Relaxed surfaces of ZnBeGe2N4 (I-4)

Miller indices refer to the conventional cell with roughly a = 4.4 Å, c = 8.7 Å. A slab's termination, or an adsorbate's site, needn't be the most stable one. Unless it was free, the lattice is the bulk crystal's, which may come from another functional.

A (323) slab (10 Be, 20 Ge, 40 N and 10 Zn atoms), relaxed in r2SCAN with the first 30 atoms held:
80
Lattice="8.1263 0 0 -3.4362 9.0505 0 0 0 24.9267" pbc="T T F"
Be 4.063 1.569 10.442
N -0.005 8.945 10.638
Zn 1.165 2.535 10.72
N 0.534 0.648 10.914
N 5.761 1.735 11.02
Ge 6.393 3.5 10.999
Ge 3.495 4.466 11.277
N 3.031 2.672 11.423
Be 0.597 5.431 11.555
N -0.035 3.756 11.751
Zn -2.301 6.396 11.834
N 5.195 4.51 12.028
N 2.295 5.597 12.133
Ge 2.928 7.362 12.112
Ge 0.03 8.327 12.39
N -0.435 6.534 12.536
Be 0.568 0.242 12.669
Zn 5.796 1.208 12.947
N 4.626 7.617 12.864
N 1.729 8.372 13.141
N 2.266 0.408 13.246
Ge 2.898 2.173 13.225
Ge 0 3.138 13.504
N -0.465 1.345 13.65
Be 5.228 4.104 13.782
N 4.596 2.429 13.978
Zn 2.33 5.069 14.06
N 1.7 3.183 14.254
Ge -0.568 6.035 14.339
N -1.2 4.27 14.36
N 3.836 6.955 5.296
N 4.11 7.747 5.997
N -0.884 6.426 7.291
Be -0.391 7.937 7.404
Zn 0.095 0.064 7.501
Ge 2.311 1.994 7.534
N 1.233 8.297 7.514
Ge 5.123 0.866 7.936
N 1.895 0.089 8.06
N 6.933 1.223 8.358
Be -0.521 2.846 8.574
Ge 1.642 4.916 8.63
N 3.976 2.05 8.674
N 1.105 3.043 8.716
Zn 4.648 3.851 8.671
Ge -1.098 5.815 8.929
N 6.527 3.986 9.164
N 3.453 5.14 9.476
Zn 1.201 7.669 9.514
Be 4.119 6.674 9.703
N 0.535 5.831 9.874
N -2.372 6.919 9.856
Ge -1.689 8.691 9.885
Ge 6.973 0.59 10.222
N 3.057 7.859 10.281
Ge 4.659 6.963 14.627
N 4.172 5.185 14.752
Be 1.697 7.938 14.923
N 1.124 6.268 15.101
N -1.767 7.073 15.324
Zn -1.189 8.992 15.282
Ge 7.568 0.953 15.542
N 3.527 8.192 15.498
Ge 4.619 1.783 15.799
Be 1.729 2.829 15.817
N 0.733 9.012 15.882
N 1.126 1.239 16.265
N 6.304 1.878 16.436
N 3.329 2.889 16.613
Zn -1.191 3.704 16.575
Ge 4.031 4.644 16.669
N 0.761 3.769 16.903
Ge 1.121 5.564 16.926
Be -1.576 6.329 16.884
N 5.687 5.042 17.239
Zn 3.346 7.403 17.176
N 2.819 5.705 17.62
N -0.138 6.724 17.6
Ge 0.302 8.501 17.711
Ge 1.605 2.298 17.949

A (116) slab (16 Be, 32 Ge, 64 N and 16 Zn atoms), relaxed in r2SCAN with the first 48 atoms held:
128
Lattice="10.1936 0 0 0 12.3081 0 0 0 24.456" pbc="T T F"
N 7.435 3.033 10.886
N 7.435 9.187 10.886
N 7.276 0.044 10.96
N 2.366 4.703 11.048
N 7.276 6.198 10.96
N 2.366 10.857 11.048
N 2.287 1.451 11.086
N 2.287 7.605 11.086
Zn 9.241 0 11.321
Ge 4.144 1.539 11.321
Ge 9.241 3.077 11.321
Be 4.144 4.616 11.321
Zn 9.241 6.154 11.321
Ge 4.144 7.693 11.321
Ge 9.241 9.231 11.321
Be 4.144 10.77 11.321
N 4.649 6.11 12.191
N 4.649 12.264 12.191
N 4.49 3.121 12.265
N 4.49 9.275 12.265
N 9.773 1.626 12.353
N 9.694 4.528 12.391
N 9.773 7.78 12.353
N 9.694 10.682 12.391
Ge 6.455 0 12.626
Be 1.358 1.539 12.626
Zn 6.455 3.077 12.626
Ge 1.358 4.616 12.626
Ge 6.455 6.154 12.626
Be 1.358 7.693 12.626
Zn 6.455 9.231 12.626
Ge 1.358 10.77 12.626
N 1.862 3.033 13.496
N 1.862 9.187 13.496
N 1.703 0.044 13.57
N 1.703 6.198 13.57
N 6.907 1.451 13.696
N 6.987 4.703 13.659
N 6.907 7.605 13.696
N 6.987 10.857 13.659
Zn 3.668 0 13.932
Ge 8.765 1.539 13.932
Ge 3.668 3.077 13.932
Be 8.765 4.616 13.932
Zn 3.668 6.154 13.932
Ge 8.765 7.693 13.932
Ge 3.668 9.231 13.932
Be 8.765 10.77 13.932
Ge 2.413 4.545 7.006
Ge 2.34 10.745 6.994
Ge 7.749 12.136 7.102
N 5.791 10.145 7.212
N 5.765 11.399 7.277
N 0.69 2.38 7.405
N 0.565 3.658 7.427
N 0.747 8.517 7.382
Zn 7.546 9.265 7.414
N 0.574 9.827 7.436
Ge 7.061 6.094 7.536
Be 2.268 1.685 7.746
Zn 7.041 3.001 7.689
Be 2.281 7.856 7.736
N 8.052 7.551 7.981
N 2.602 0.108 8.245
N 3.012 3.071 8.193
N 2.641 6.266 8.245
N 2.986 9.249 8.209
N 7.816 1.365 8.383
N 7.932 4.666 8.416
N 8.065 10.806 8.497
Ge 4.822 3.053 8.574
Zn 4.568 0.003 8.664
Ge 9.633 1.547 8.717
Be 9.657 4.479 8.732
Zn 4.565 6.152 8.726
Ge 9.757 7.68 8.656
Ge 4.689 9.345 8.741
Be 9.729 10.618 8.777
N 0.039 6.056 9.458
N 0.046 12.241 9.487
N 5.156 1.59 9.735
N 10.064 3.089 9.712
N 5.205 7.798 9.689
N 10.081 9.201 9.723
N 5.073 4.546 9.768
N 5.087 10.728 9.859
Be 6.889 1.464 10.013
Zn 1.917 3.09 9.987
Ge 6.914 4.604 10.045
Ge 1.853 6.138 9.975
Zn 1.891 9.251 10.013
Ge 6.96 10.802 10.02
Ge 1.853 12.306 9.978
Be 6.807 7.732 10.271
N 9.083 3.112 14.847
N 9.242 6.112 14.785
N 4.272 7.784 14.925
N 9.135 9.267 14.863
N 9.291 12.269 14.854
N 4.197 1.631 14.987
N 4.16 4.557 15.01
Be 5.925 8.075 15.02
N 4.145 10.689 14.981
Zn 0.839 3.074 15.196
Ge 5.985 4.275 15.169
Ge 0.841 6.193 15.25
Ge 0.931 12.283 15.314
Be 5.898 1.474 15.422
Zn 0.866 9.261 15.405
Ge 5.986 10.843 15.358
N 6.497 9.212 16.024
Be 3.007 10.717 16.103
N 1.375 1.478 16.244
N 6.512 2.991 16.237
N 1.425 4.726 16.217
N 1.501 7.574 16.217
N 6.213 0.071 16.268
N 1.52 10.891 16.266
Zn 8.099 0.177 16.44
Be 3.032 4.365 16.428
Ge 3.094 1.896 16.537
Ge 8.229 9.611 16.496
Ge 8.327 2.783 16.604
Ge 3.184 8.05 16.63
N 6.371 6.147 17.276
Zn 0.007 4.202 17.381
N 3.445 3.279 17.52
N 6.84 6.215 18.262

A (112) slab (5 Be, 10 Ge, 20 N and 5 Zn atoms), relaxed in r2SCAN with the first 8 atoms held:
40
Lattice="5.307 0 0 0 6.1541 0 0 0 24.6768" pbc="T T F"
Ge 5.262 0 11.984
Ge 2.608 1.539 11.984
Zn 5.262 3.077 11.984
Be 2.608 4.616 11.984
N 3.475 6.11 12.493
N 3.373 3.121 12.636
N 0.926 4.703 12.621
N 0.875 1.451 12.693
Ge 0.807 1.598 6.58
Ge 3.561 6.15 6.924
Zn 3.542 3.057 7.195
Be 0.908 4.66 7.336
N 1.748 6.099 7.371
N 1.641 3.165 7.583
N 4.538 4.689 7.616
N 4.456 1.437 7.686
Zn 1.743 0.026 9.413
Be 4.393 1.515 9.471
Ge 1.727 3.057 9.455
Ge 4.377 4.614 9.524
N 5.251 3.02 9.976
N 5.168 0.039 10.112
N 2.709 1.618 10.096
N 2.637 4.531 10.171
Be 0.804 1.534 14.501
Ge 3.457 2.993 14.468
Ge 0.898 4.647 14.507
Zn 3.449 6.099 14.648
N 4.442 1.581 15.048
N 1.702 3.057 14.987
N 1.536 0.092 15.162
N 4.5 4.339 15.308
N 4.808 3.823 16.754
Ge 4.228 1.874 16.936
Ge 1.564 0.315 17.132
Zn 1.596 3.498 17.079
N 2.496 1.847 17.484
N 5.105 0.424 17.625
Be 4.143 5.197 17.553
N 2.541 5.063 17.656

A (111) slab (8 Be, 16 Ge, 32 N and 8 Zn atoms), relaxed in r2SCAN with the first 24 atoms held:
64
Lattice="6.1541 0 0 -3.077 9.1789 0 0 0 25.2295" pbc="T T F"
Ge 1.539 0.49 10.594
Be 4.616 0.49 10.594
N 3.121 1.462 10.847
N -0.044 1.404 11.012
Ge 0 7.116 11.318
Zn 3.077 7.116 11.318
N -1.451 8.194 11.749
N 1.451 8.224 11.666
Be 1.539 4.563 12.043
Ge 4.616 4.563 12.043
N 0.044 5.536 12.296
N 3.033 5.477 12.462
Ge 0 2.011 12.768
Zn 3.077 2.011 12.768
N 1.451 3.119 13.116
N 4.703 3.089 13.198
Be -1.539 8.637 13.493
Ge 1.539 8.637 13.493
N 0.044 0.431 13.746
N 3.033 0.372 13.911
Zn 0 6.084 14.217
Ge 3.077 6.084 14.217
N -1.626 7.192 14.565
N 1.626 7.163 14.648
Zn 3.088 4.189 7.158
Ge 4.492 1.378 7.298
Ge -0.055 4.198 7.28
N -1.49 5.177 7.404
N 1.453 5.158 7.363
N 0.022 2.436 7.78
Be 1.478 1.662 7.992
N 2.968 2.418 8.065
Ge 3.038 8.186 8.437
Zn -0.01 8.191 8.549
N 1.443 0.097 8.705
N 4.673 0.057 8.813
Be -1.538 5.6 9.092
Ge 1.541 5.595 9.155
N 3.133 6.589 9.344
N -0.049 6.518 9.534
Zn -0.027 3.018 9.846
Ge 3.087 3.034 9.845
N 4.53 4.149 10.192
N 1.619 4.112 10.295
Be 4.609 3.556 14.936
Ge 1.541 3.554 14.951
N 3.123 4.493 15.146
N -0.055 4.429 15.328
Zn -0.005 0.926 15.749
Ge 3.058 0.922 15.728
N 4.521 2.048 15.96
N 1.605 2.043 16.065
Ge -1.532 7.593 16.467
Be 1.461 7.621 16.59
N 2.971 8.399 16.612
N 0.009 8.568 16.697
Ge 0 5.05 17.142
N 1.441 6.124 17.351
N -1.473 6.065 17.463
Be 1.534 2.757 17.637
Ge 4.528 2.793 17.654
Zn 3.01 5.185 17.841
N 0.024 3.415 18.053
N 2.958 3.272 18.285

A (103) slab (10 Be, 20 Ge, 40 N and 10 Zn atoms), relaxed in r2SCAN with the first 30 atoms held:
80
Lattice="8.1263 0 0 2.3302 8.3854 0 0 0 25.9557" pbc="T T F"
N 6.966 1.355 10.924
N 8.132 5.548 10.924
Ge 8.664 2.109 11.176
Ge 9.83 6.301 11.176
N 1.737 0.679 11.358
N 2.902 4.871 11.358
Ge 3.436 1.303 11.776
Ge 4.601 5.496 11.776
N 5.801 4.13 12.16
N 6.967 8.323 12.16
Be 6.334 0.498 12.377
Be 7.499 4.691 12.377
N 8.532 3.243 12.663
N 9.697 7.435 12.663
Zn 2.271 3.885 12.978
Zn 3.436 8.078 12.978
N 3.471 2.326 13.328
N 4.636 6.519 13.328
Ge 5.169 3.08 13.579
Ge 6.334 7.273 13.579
N 6.368 1.65 13.761
N 7.533 5.843 13.761
Ge 8.067 2.275 14.179
Ge 9.232 6.467 14.179
N 1.141 0.909 14.563
N 2.306 5.101 14.563
Be 2.839 1.469 14.78
Be 4.004 5.662 14.78
N 3.871 0.021 15.066
N 5.036 4.214 15.066
Ge 4.349 7.421 7.285
N 5.828 6.398 7.413
N 7.218 1.483 7.858
N 4.497 2.883 7.869
N 8.573 5.703 7.891
Zn 2.167 6.415 7.923
Be 7.377 6.823 7.879
Be 6.242 2.762 7.973
Zn 0.909 1.881 8.217
N 2.29 0.514 8.367
N 3.888 3.952 8.463
Ge 5.274 5.262 8.745
Ge 3.946 1.245 8.761
N 7.479 8.197 8.906
N 6.541 3.973 9.038
Ge 6.891 0.414 9.285
Ge 8.247 4.614 9.295
N 1.231 3.162 9.726
N 2.329 7.394 9.722
Be 2.892 3.611 9.991
Be 3.968 7.889 10.05
N 5.024 6.456 10.231
N 3.915 2.259 10.335
Zn 5.811 2.924 10.608
Zn 6.927 7.115 10.561
Zn 5.728 0.675 15.347
Zn 6.906 4.849 15.351
N 8.107 3.292 15.716
N 9.254 7.515 15.712
Ge 1.644 4.099 16.042
Ge 2.827 8.231 15.964
N 2.865 2.672 16.223
N 4.021 6.808 16.217
Ge 4.563 3.297 16.631
Ge 5.715 7.435 16.613
N 5.806 1.928 16.978
N 6.967 6.11 16.968
Be 7.543 2.423 17.22
Be 8.63 6.554 17.218
N 1.501 5.239 17.449
N 0.356 0.937 17.495
Zn 2.187 1.546 17.665
Zn 3.327 5.708 17.871
N 3.5 0.194 18.082
Ge 5.24 0.612 18.105
N 4.726 4.399 18.108
Ge 6.517 4.745 18.136
N 7.697 3.518 18.505
N 8.667 7.722 18.622
Ge 2.331 7.986 18.831

A (301) slab (8 Be, 16 Ge, 32 N and 8 Zn atoms), relaxed in r2SCAN with the first 28 atoms held:
64
Lattice="4.3516 0 0 -2.1758 13.1528 0 0 0 27.334" pbc="T T F"
N -1.119 6.86 11.335
Zn 2.176 12.433 11.262
Be 2.176 1.412 11.619
N 1.181 9.138 11.781
Ge 0 3.544 11.977
N -1.057 11.093 12.234
Ge 2.176 5.677 12.335
N 3.171 0.24 12.557
Zn 0 7.809 12.692
N 1.057 2.235 12.766
Be 2.176 9.941 13.05
N 3.357 4.514 13.211
Ge 0 12.073 13.407
N 1.119 6.469 13.665
Ge 0 1.052 13.765
N -1.181 8.768 13.988
Zn 2.176 3.185 14.123
N 1.057 10.764 14.197
Be 0 5.317 14.48
N -0.995 13.043 14.642
Ge 2.176 7.449 14.838
N 3.295 1.845 15.095
Ge 0 9.581 15.196
N 0.995 4.144 15.418
N 3.233 6.14 15.627
Zn 2.176 11.713 15.553
Be 2.176 0.692 15.911
N 1.181 8.418 16.072
Zn 2.191 13.002 7.349
N -1 11.734 7.968
N 3.231 1 8.243
Zn -0.043 8.387 8.724
Be 2.406 10.884 9.023
Ge 0.016 12.831 9.084
Ge 0.072 1.913 9.428
N 1.101 7.124 9.382
N -1.209 9.503 9.677
Zn 1.818 3.55 9.787
N 1.067 11.449 9.879
N 1.198 0.601 10.362
Be 0.199 6.211 10.455
Ge 2.129 8.137 10.525
N 3.246 2.604 10.782
Ge 0.03 10.326 10.95
N 1.009 4.875 11.085
Ge 0.011 2.808 16.358
N -1.045 10.377 16.503
Ge 2.239 4.853 16.605
N 0.95 12.666 16.851
N 1.096 1.52 17.027
Zn 0.017 7.047 16.952
Be 2.154 9.301 17.336
N 3.438 3.86 17.548
Ge 0.221 0.168 17.828
Ge -0.042 11.358 17.841
N 1.256 5.692 17.89
N 2.957 8.114 18.239
Be -0.063 4.935 18.507
N 1.033 10.008 18.518
N -1.164 12.223 18.932
Ge 0.084 8.644 19.127
Ge 2.185 6.659 19.152
N -0.524 5.987 19.751
N 0.471 7.053 20.067

A (111) slab (8 Be, 16 Ge, 32 N and 8 Zn atoms), relaxed in r2SCAN with the first 24 atoms held:
64
Lattice="6.1541 0 0 -3.077 9.1789 0 0 0 25.2416" pbc="T T F"
Zn 0 3.042 10.594
Ge 3.077 3.042 10.594
N 4.528 4.15 10.941
N 1.626 4.121 11.024
Ge 1.539 0.49 11.318
Be 4.616 0.49 11.318
N 3.121 1.462 11.572
N -0.044 1.404 11.737
Ge 0 7.116 12.043
Zn 3.077 7.116 12.043
N 1.451 8.224 12.391
N -1.451 8.194 12.474
Be 1.539 4.563 12.768
Ge 4.616 4.563 12.768
N 0.044 5.536 13.021
N 3.033 5.477 13.186
Ge 0 2.011 13.493
Zn 3.077 2.011 13.493
N 1.451 3.119 13.84
N 4.703 3.089 13.923
Be -1.539 8.637 14.217
Ge 1.539 8.637 14.217
N 0.044 0.431 14.471
N 3.033 0.372 14.636
N 0.12 7.554 7.107
Ge 0.081 4.068 7.246
Ge -1.441 6.747 7.261
Be 1.539 6.733 7.289
N 3.062 7.548 7.353
Zn 3.094 4.18 7.875
N 1.474 5.193 8.036
N -1.402 5.092 8.073
Ge 4.671 1.507 8.472
N 0.085 2.477 8.566
Be 1.496 1.59 8.734
N 3.02 2.405 8.758
Zn 0.005 8.169 9.04
Ge 3.089 8.145 9.111
N 1.458 0.089 9.475
N 4.7 0.02 9.566
Be -1.519 5.583 9.895
Ge 1.52 5.6 9.871
N 3.13 6.57 10.111
N -0.054 6.525 10.262
Zn -0.024 6.09 14.977
Ge 3.094 6.092 14.954
N 1.613 7.111 15.209
N -1.625 7.205 15.278
Ge 1.539 3.479 15.704
Be 4.578 3.503 15.72
N 3.096 4.501 15.949
N -0.06 4.382 16.139
Ge 3.057 0.951 16.468
N 4.506 2.044 16.505
Zn -0.056 0.985 16.602
N 1.593 2.008 16.744
Ge -1.606 7.67 17.186
N 2.881 8.416 17.401
N -0.041 8.588 17.46
Ge -0.018 5.343 17.706
Be 1.386 7.727 17.737
Zn 2.974 5.272 17.801
N -1.539 6.101 18.173
N 1.405 6.14 18.296

A (213) slab (7 Be, 14 Ge, 28 N and 7 Zn atoms), relaxed in r2SCAN with the first 22 atoms held:
56
Lattice="5.307 0 0 1.7841 9.5655 0 0 0 25.0849" pbc="T T F"
N 1.634 2.184 10.433
Ge 3.523 5.282 10.599
N 4.494 3.715 10.834
Ge 6.176 6.767 11.002
N 1.736 5.106 11.079
Zn 3.523 8.251 11.406
N 4.443 6.496 11.663
Be 4.392 0.171 11.809
N 1.634 8.123 12.046
Ge 1.739 1.655 12.212
N 2.71 0.088 12.447
Ge 4.392 3.14 12.615
N 5.259 1.479 12.692
Zn 1.739 4.625 13.018
N 2.659 2.87 13.276
Be 4.392 6.11 13.422
N 5.157 4.496 13.659
Ge 1.739 7.594 13.825
N 2.71 6.027 14.059
Ge 4.392 9.079 14.228
N 5.259 7.418 14.305
Zn 5.262 0.998 14.631
N 3.473 0.091 7.251
Be 2.669 1.455 7.328
Ge 2.601 4.685 7.418
N 1.01 1.392 7.648
N 3.508 2.897 7.724
Ge 5.299 2.851 7.671
Zn 5.293 5.928 8.347
N 0.905 4.234 8.392
N 3.406 5.883 8.813
Be 2.669 7.386 8.943
Ge 5.344 8.966 8.877
N 6.302 7.365 9.191
Ge 0.857 0.783 9.4
N 3.541 8.712 9.442
Zn 3.508 2.327 9.783
N 4.446 0.561 10.077
Be 0.882 3.793 10.236
N 2.661 8.873 14.732
Be 2.623 2.46 15.037
N 3.354 0.884 15.307
Ge 5.307 4.04 15.456
N 0.963 2.418 15.722
N 3.479 3.878 15.914
Ge 2.583 5.566 15.894
N 6.194 5.225 16.453
Zn 5.238 6.936 16.467
N 3.358 6.874 16.861
Ge 3.451 0.245 17.13
Be 2.579 8.262 17.216
N 6.273 8.37 17.214
Ge 0.693 1.457 17.279
Zn 3.646 3.166 17.611
N 1.721 0.097 17.706
N 4.406 1.577 18.131

A (101) slab (6 Be, 12 Ge, 24 N and 6 Zn atoms), relaxed in r2SCAN with the first 18 atoms held:
48
Lattice="5.307 0 0 -1.7388 7.9381 0 0 0 25.6015" pbc="T T F"
Zn 3.523 0.802 10.857
Zn 0 4.771 10.857
N 1.634 0.424 11.39
N 3.419 4.393 11.39
Be 0.869 1.995 11.829
Be 2.653 5.964 11.829
N 4.494 1.66 12.378
N 0.971 5.629 12.378
Ge 3.523 3.187 12.801
Ge 0 7.156 12.801
N 1.736 2.832 13.168
N 3.52 6.801 13.168
Ge 4.392 0.411 13.773
Ge 0.869 4.38 13.773
N 4.443 3.865 14.267
N 0.92 7.834 14.267
Zn 1.739 1.604 14.744
Zn 3.523 5.573 14.744
Zn 5.11 0.184 7.228
N 1.63 7.644 7.501
N -0.08 3.75 7.62
Be 2.686 1 8.251
Be -0.905 4.962 8.273
N 1.008 0.899 8.496
N 2.744 4.827 8.506
Ge 1.752 6.339 8.785
Ge 0.029 2.499 8.882
N 3.528 2.054 9.269
N -0.033 6.038 9.27
Ge 2.622 3.6 9.868
Ge -0.921 7.539 9.921
N 0.927 3.048 10.424
N 2.663 7.019 10.367
N -0.154 1.213 15.283
N 1.643 5.193 15.265
Be 0.838 6.711 15.639
Be 4.428 2.786 15.737
N -0.791 6.462 16.24
N 2.754 2.503 16.268
Ge 1.714 3.995 16.733
Ge 0.005 0.067 16.77
N -0.056 3.62 16.998
N 1.788 7.632 17.157
Ge 2.459 1.134 17.429
Ge -0.896 5.121 17.643
N 2.653 4.786 18.112
N 0.919 0.772 18.183
Zn 1.373 6.198 18.424

A (114) slab (6 Be, 12 Ge, 24 N and 6 Zn atoms), relaxed in r2SCAN with the first 16 atoms held:
48
Lattice="6.1541 0 0 3.077 7.5212 0 0 0 23.6693" pbc="T T F"
N 4.528 5.675 10.548
Be 4.616 7.473 10.508
Ge 7.693 7.473 10.508
N 7.78 5.603 10.598
N 6.198 0.6 11.277
N 3.033 0.456 11.378
Zn 3.077 2.454 11.392
Ge 6.154 2.454 11.392
N 1.451 3.157 12.317
Ge 4.616 4.956 12.277
Be 7.693 4.956 12.277
N 4.703 3.085 12.367
N 6.198 5.603 13.046
N 3.033 5.459 13.147
Zn 3.077 7.457 13.161
Ge 6.154 7.457 13.161
Ge 4.706 5.101 6.553
N 5.595 3.327 7.293
N 6.841 3.441 7.264
Be 7.561 5.072 7.302
Ge 3.127 0.25 7.585
N 6.185 5.871 7.634
N 2.996 5.435 7.738
Zn 3.093 7.377 8.028
N 1.633 0.597 8.801
N 4.584 0.716 8.767
Ge 1.506 2.42 8.79
Be 4.735 2.421 8.822
N 3.147 3.109 9.396
Ge 3.088 4.968 9.597
Zn 6.137 5.098 9.573
N 6.129 3.042 9.675
N 1.612 0.643 13.944
Ge 1.538 2.45 14.017
N 4.519 0.627 14.112
Be 4.625 2.376 14.086
N 6.096 2.87 14.933
N 3.123 3.105 14.854
Ge 3.085 4.989 14.975
Zn 6.082 4.868 15.054
N 7.731 5.548 15.784
N 4.524 5.65 15.821
Ge 7.637 7.355 15.925
Zn 2.905 2.121 16.488
Be 4.568 7.13 16.48
N 6.139 0.436 16.688
Ge 6.542 2.173 16.656
N 2.997 0.302 16.783

A (113) slab (10 Be, 20 Ge, 40 N and 10 Zn atoms), relaxed in r2SCAN with the first 29 atoms held:
80
Lattice="6.1541 0 0 3.077 12.649 0 0 0 24.2835" pbc="T T F"
N 3.121 4.06 10.27
N 6.11 3.932 10.39
Be 4.616 8.513 10.651
Ge 7.693 8.513 10.651
N 4.528 6.738 10.942
N 1.626 6.674 11.003
Ge 3.077 11.114 11.177
Zn 6.154 11.114 11.177
N 3.121 9.262 11.322
N 6.11 9.134 11.442
Be 1.539 1.066 11.703
Ge 4.616 1.066 11.703
N 4.528 11.939 11.994
N 7.78 11.875 12.054
Zn 3.077 3.667 12.229
Ge 6.154 3.667 12.229
N 6.198 1.814 12.374
N 3.033 1.686 12.494
Be 1.539 6.267 12.755
Ge 4.616 6.267 12.755
N 1.451 4.492 13.046
N 4.703 4.428 13.106
Zn 3.077 8.868 13.281
Ge 6.154 8.868 13.281
N 6.198 7.016 13.426
N 3.033 6.888 13.546
Ge 4.616 11.469 13.807
Be 7.693 11.469 13.807
N 7.605 9.694 14.098
Ge 6.291 3.2 6.585
Zn 3.118 3.118 7.111
Ge 4.53 5.529 7.09
N 2.184 1.359 7.324
N 0.954 1.342 7.362
N 4.805 3.646 7.792
N 1.47 3.907 7.835
Be 1.524 5.542 7.886
N 6.212 6.342 8.021
Ge 4.483 10.789 8.147
Zn 3.064 8.102 8.197
N 3.014 6.188 8.261
Ge 6.115 8.096 8.276
N 7.596 9.035 8.759
N 4.662 8.92 8.872
Be 7.608 10.753 8.906
Ge 3.006 0.678 9.126
Zn 6.148 0.68 9.064
N 6.144 11.501 9.102
N 2.96 11.367 9.305
Be 4.649 3.307 9.544
Ge 1.529 3.315 9.636
N 4.515 1.527 9.808
N 1.597 1.474 10.014
Ge 3.097 5.899 10.14
Zn 6.131 5.896 10.164
N 4.688 9.669 13.977
Ge 3.121 1.395 14.333
Zn 6.151 1.378 14.305
N 6.204 12.213 14.477
N 3.021 12.071 14.568
Ge 1.538 4.107 14.937
Be 4.58 4.065 14.938
N 1.655 2.219 15.128
N 4.528 2.311 15.091
Ge 3.056 6.616 15.433
N 3.118 4.783 15.536
N 6.064 4.569 15.625
Zn 6.044 6.46 15.993
Ge 7.634 9.229 15.975
N 7.72 7.408 16.145
N 4.468 7.512 16.166
Be 4.467 9.144 16.391
Be 1.479 1.442 16.485
N 5.986 9.879 16.534
Ge 3.045 11.792 16.502
Zn 6.059 11.802 16.629
N 3.018 9.982 16.662
Ge 5.004 1.862 16.842
N 4.616 0.11 17.013
N 1.358 0.103 17.153

A (201) slab (10 Be, 20 Ge, 40 N and 10 Zn atoms), relaxed in r2SCAN with the first 35 atoms held:
80
Lattice="4.3516 0 0 0 17.8345 0 0 0 25.9912" pbc="T T F"
Be 0 5.759 10.855
Ge 2.176 14.676 10.855
N 1.057 11.211 11.009
N 3.295 2.249 11.19
Ge 2.176 7.855 11.383
Zn 0 16.773 11.383
N 3.357 13.447 11.636
N 0.995 4.515 11.696
Be 2.176 1.035 11.91
Ge 0 9.952 11.91
N 3.233 6.487 12.065
N 1.119 15.359 12.245
Ge 0 3.131 12.438
Zn 2.176 12.049 12.438
N 1.181 8.723 12.691
N 3.171 17.625 12.751
Ge 2.176 5.228 12.965
Be 0 14.145 12.965
N 1.057 1.763 13.12
N 3.295 10.635 13.3
Zn 0 7.325 13.493
Ge 2.176 16.242 13.493
N 3.357 3.999 13.746
N 0.995 12.901 13.806
Ge 0 0.504 14.02
Be 2.176 9.421 14.02
N 3.233 14.874 14.175
N 1.119 5.911 14.355
Zn 2.176 2.601 14.548
Ge 0 11.518 14.548
N 1.181 17.109 14.801
N 3.171 8.177 14.861
Be 0 4.697 15.075
Ge 2.176 13.614 15.075
N 1.057 10.15 15.23
N 2.741 3.811 7.344
N 1.714 4.93 7.446
Zn 4.251 17.7 7.397
N 1.04 16.382 7.99
Be 2.257 2.423 8.055
Ge 0.043 4.242 8.195
N 3.086 0.932 8.45
Zn 2.103 12.945 8.368
Ge 2.377 6.328 8.684
N 0.924 2.752 8.901
Be 0.166 15.383 8.979
N 3.231 11.657 9.099
Zn 4.049 8.042 9.215
Ge 2.09 17.294 9.181
N 0.955 13.987 9.542
N 3.502 5.097 9.6
Ge 4.319 1.549 9.85
N 3.2 15.936 9.889
N 1.131 6.992 10.069
Be 2.371 10.638 10.076
Zn 2.196 3.752 10.323
Ge 4.297 12.542 10.278
N 1.18 0.318 10.561
N 3.191 9.249 10.596
N 3.301 1.173 15.396
Zn 4.324 15.738 15.583
Ge 2.121 6.836 15.691
N 0.94 3.441 15.92
N 3.35 12.414 15.909
Be 2.136 0.068 16.136
N 3.231 5.463 16.241
Ge 4.294 8.887 16.247
N 1.185 14.265 16.429
Zn 2.497 10.43 16.584
Ge 4.291 2.089 16.801
Ge 2.38 4.062 16.945
N 1.136 7.73 16.926
Be 4.218 13.46 16.968
N 2.917 16.631 16.951
N 1.004 0.663 17.381
Ge 2.123 15.138 17.769
N 3.144 2.835 17.942
Ge 0.034 17.117 17.89
N 3.766 14.393 18.292
N 0.411 15.436 18.7

A (103) slab (5 Be, 10 Ge, 20 N and 5 Zn atoms), relaxed in r2SCAN with the first 16 atoms held:
40
Lattice="4.3516 0 0 -2.1758 7.8296 0 0 0 25.572" pbc="T T F"
N 1.181 6.349 10.541
Ge 0 7.784 10.792
N 3.233 1.492 10.974
Ge 2.176 2.962 11.393
N -1.181 4.484 11.776
Be 2.176 5.97 11.993
N -1.057 7.352 12.279
Zn 0 1.148 12.594
N 1.181 2.721 12.944
Ge 0 4.156 13.195
N 1.057 5.693 13.378
Ge 0 7.164 13.796
N 3.171 0.856 14.179
Be 2.176 2.342 14.396
N 3.295 3.724 14.682
Zn 2.176 5.35 14.997
N 0.325 3.398 7.395
N 0.871 6.58 7.53
Be -0.018 5.147 7.588
Zn 2.5 0.574 7.755
N 3.661 2.478 8.108
Ge 2.024 3.486 8.381
N -1.317 5.065 8.596
Ge 2.095 6.612 8.878
N 1.018 0.325 9.291
Be 0.054 1.81 9.605
N 1.092 3.131 9.971
Zn -0.04 4.795 10.168
N -0.987 6.924 15.37
Ge -0.012 0.518 15.59
N 1.042 2.051 15.826
Ge -0.027 3.506 16.22
N 0.947 5.07 16.617
Be 0.061 6.574 16.844
N 3.335 0.088 17.133
Zn 2.189 1.682 17.431
N 3.22 3.307 17.705
Ge 2.368 4.881 17.764
N -1.043 6.299 18.242
Ge 0.362 0.122 18.477
